Relaxed structures from a DFT study of the aqueous equilibrium [Zn(H2O)6]²⁺ + I⁻ ⇌ [ZnI(H2O)5]⁺ + H2O

They can include metastable forms and fragments. Learned potentials proposed many of the starting structures.

A dissolved species (10 H, 1 I, 5 O and 1 Zn atoms, charge +1, singlet), relaxed in B3LYP-D4 in a continuum of water:
17
pbc="F F F"
Zn 0.364 -0.111 0.007
I 2.761 -1.308 0.364
O 0.959 1.413 -1.404
O 0.62 1.39 1.534
O -1.597 0.795 -0.215
O -0.186 -1.326 -1.697
O -0.73 -1.423 1.348
H 1.34 1.05 -2.22
H 1.639 2.01 -1.051
H -0.221 1.706 1.905
H 1.153 1.115 2.298
H -2.341 0.171 -0.22
H -1.686 1.307 -1.035
H -1.104 -1.643 -1.676
H 0.359 -2.125 -1.795
H -1.176 -0.949 2.07
H -0.155 -2.07 1.788

A dissolved species (8 H, 1 I, 4 O and 1 Zn atoms, charge +1, singlet), relaxed in B3LYP-D4 in a continuum of water:
14
pbc="F F F"
Zn 0.488 -0.084 0.075
I 3.011 -0.532 0.421
O -0.99 -1.485 0.489
O -0.059 0.663 2.03
O 0.28 -0.706 -1.989
O -0.237 1.718 -0.664
H -1.011 -2.257 -0.101
H -0.997 -1.84 1.394
H -0.978 0.973 2.09
H 0.482 1.405 2.348
H 0.655 -1.581 -2.183
H -0.638 -0.747 -2.305
H 0.117 1.989 -1.528
H -0.123 2.484 -0.076

A dissolved species (6 H, 1 I, 3 O and 1 Zn atoms, charge +1, singlet), relaxed in B3LYP-D4 in a continuum of water:
11
pbc="F F F"
Zn -0.454 -0.115 0.446
I -2.355 -0.656 2.029
O 0.356 -1.664 -0.609
O -0.791 1.346 -0.935
O 1.334 0.608 1.115
H -0.272 -2.323 -0.952
H 0.914 -1.408 -1.364
H -1.682 1.363 -1.325
H -0.171 1.37 -1.685
H 1.295 1.464 1.576
H 1.828 0.013 1.705

A dissolved species (6 H, 1 I, 3 O and 1 Zn atoms, charge +1, singlet), relaxed in B3LYP-D4 in a continuum of water:
11
pbc="F F F"
Zn 0.367 -0.459 -0.072
I 1.918 -2.433 -0.407
O 0.359 0.533 1.711
O -1.646 -0.747 -0.255
O 0.546 1.161 -1.302
H -1.924 -1.633 -0.545
H 0.898 0.146 2.423
H 1.284 1.141 -1.934
H -2.169 -0.55 0.542
H -0.248 1.37 -1.824
H 0.616 1.47 1.663

A dissolved species (6 H, 1 I, 3 O and 1 Zn atoms, charge +1, singlet), relaxed in B3LYP-D4 in a continuum of water:
11
pbc="F F F"
Zn 0.373 -0.445 -0.073
I 1.944 -2.407 -0.392
O 0.345 0.537 1.716
O -1.644 -0.728 -0.219
O 0.538 1.17 -1.307
H -1.932 -1.52 -0.706
H 0.864 0.138 2.435
H 1.276 1.159 -1.94
H -2.116 -0.752 0.632
H -0.258 1.376 -1.828
H 0.61 1.473 1.682

A dissolved species with 12 outer waters (34 H, 1 I, 17 O and 1 Zn atoms, charge +1, singlet), relaxed in B3LYP-D4 in a continuum of water:
53
pbc="F F F"
Zn 0.852 -0.411 -0.589
I 3.447 -1.014 0.361
O 1.559 0.563 -2.333
O 0.801 1.419 0.55
O -1.168 0.057 -1.335
O 0.756 -2.246 -1.683
O -0.246 -1.37 1.036
H 0.893 1.201 -2.68
H 2.403 1.072 -2.228
H -0.065 1.89 0.594
H 1.038 1.275 1.507
H -1.562 -0.726 -1.785
H -1.14 0.795 -1.99
H -0.161 -2.426 -1.992
H 0.999 -3.004 -1.099
H -0.978 -0.754 1.282
H 0.282 -1.521 1.857
O 1.377 -1.67 3.216
H 1.243 -2.295 3.946
H 2.244 -1.889 2.828
O 2.192 3.577 -0.411
H 1.774 2.789 0.018
H 2.551 4.111 0.315
O -1.565 2.863 0.966
H -2.08 2.038 1.131
H -1.475 3.295 1.829
O -0.589 2.144 -2.963
H -0.947 2.389 -3.829
H -0.573 2.971 -2.408
O -2.432 0.301 1.067
H -2.163 0.251 0.12
H -3.192 -0.321 1.161
O -0.441 4.207 -1.245
H -0.915 3.8 -0.489
H 0.506 4.141 -0.991
O -2.145 -3.281 0.388
H -1.945 -4.192 0.652
H -1.373 -2.735 0.67
O 1.658 -4.158 0.085
H 2.355 -3.559 0.414
H 1.044 -4.246 0.831
O -1.945 -2.411 -2.181
H -2.506 -2.794 -2.872
H -2.174 -2.861 -1.332
O 3.842 2.016 -1.949
H 4.344 1.454 -1.336
H 3.383 2.67 -1.369
O -4.296 -1.74 1.202
H -4.593 -1.966 2.096
H -3.6 -2.404 0.986
O 1.268 1.105 3.181
H 1.335 0.135 3.331
H 2.122 1.463 3.466

A dissolved species with 12 outer waters (32 H, 1 I, 16 O and 1 Zn atoms, charge +1, singlet), relaxed in B3LYP-D4 in a continuum of water:
50
pbc="F F F"
Zn 0.406 -0.439 0.498
I 3.032 -0.724 0.358
O -0.281 -2.236 1.441
O -0.004 0.39 2.375
O -0.478 -1.308 -1.193
O -0.045 1.441 -0.344
H -0.076 -3.037 0.9
H 0.102 -2.344 2.344
H -0.973 0.558 2.517
H 0.488 1.232 2.593
H -0.083 -1.1 -2.08
H -1.452 -1.112 -1.249
H 0.17 1.506 -1.313
H 0.439 2.207 0.055
O -3.096 -0.716 -1.066
H -3.096 0.233 -0.764
H -3.711 -0.774 -1.812
O 3.093 -2.088 -3.028
H 3.211 -1.785 -2.106
H 3.858 -1.727 -3.503
O 0.744 -1.799 3.922
H 0.147 -1.957 4.669
H 0.507 -0.905 3.586
O 0.729 -0.894 -3.58
H 0.307 -1.268 -4.368
H 1.606 -1.35 -3.482
O -2.788 1.745 0.001
H -1.814 1.735 -0.143
H -2.88 1.491 0.946
O 1.537 3.536 0.416
H 1.237 4.428 0.185
H 2.19 3.269 -0.283
O 0.132 -3.969 -0.609
H -0.15 -3.129 -1.034
H -0.585 -4.597 -0.784
O 0.779 1.71 -2.898
H 0.3 2.286 -3.513
H 0.763 0.801 -3.292
O 3.091 2.462 -1.543
H 2.336 2.218 -2.125
H 3.308 1.629 -1.085
O -3.042 -1.831 1.501
H -3.198 -1.548 0.574
H -2.087 -2.064 1.515
O 1.473 2.533 2.946
H 1.06 3.176 3.543
H 1.553 2.996 2.077
O -2.687 0.628 2.562
H -2.923 -0.297 2.275
H -3.151 0.787 3.398
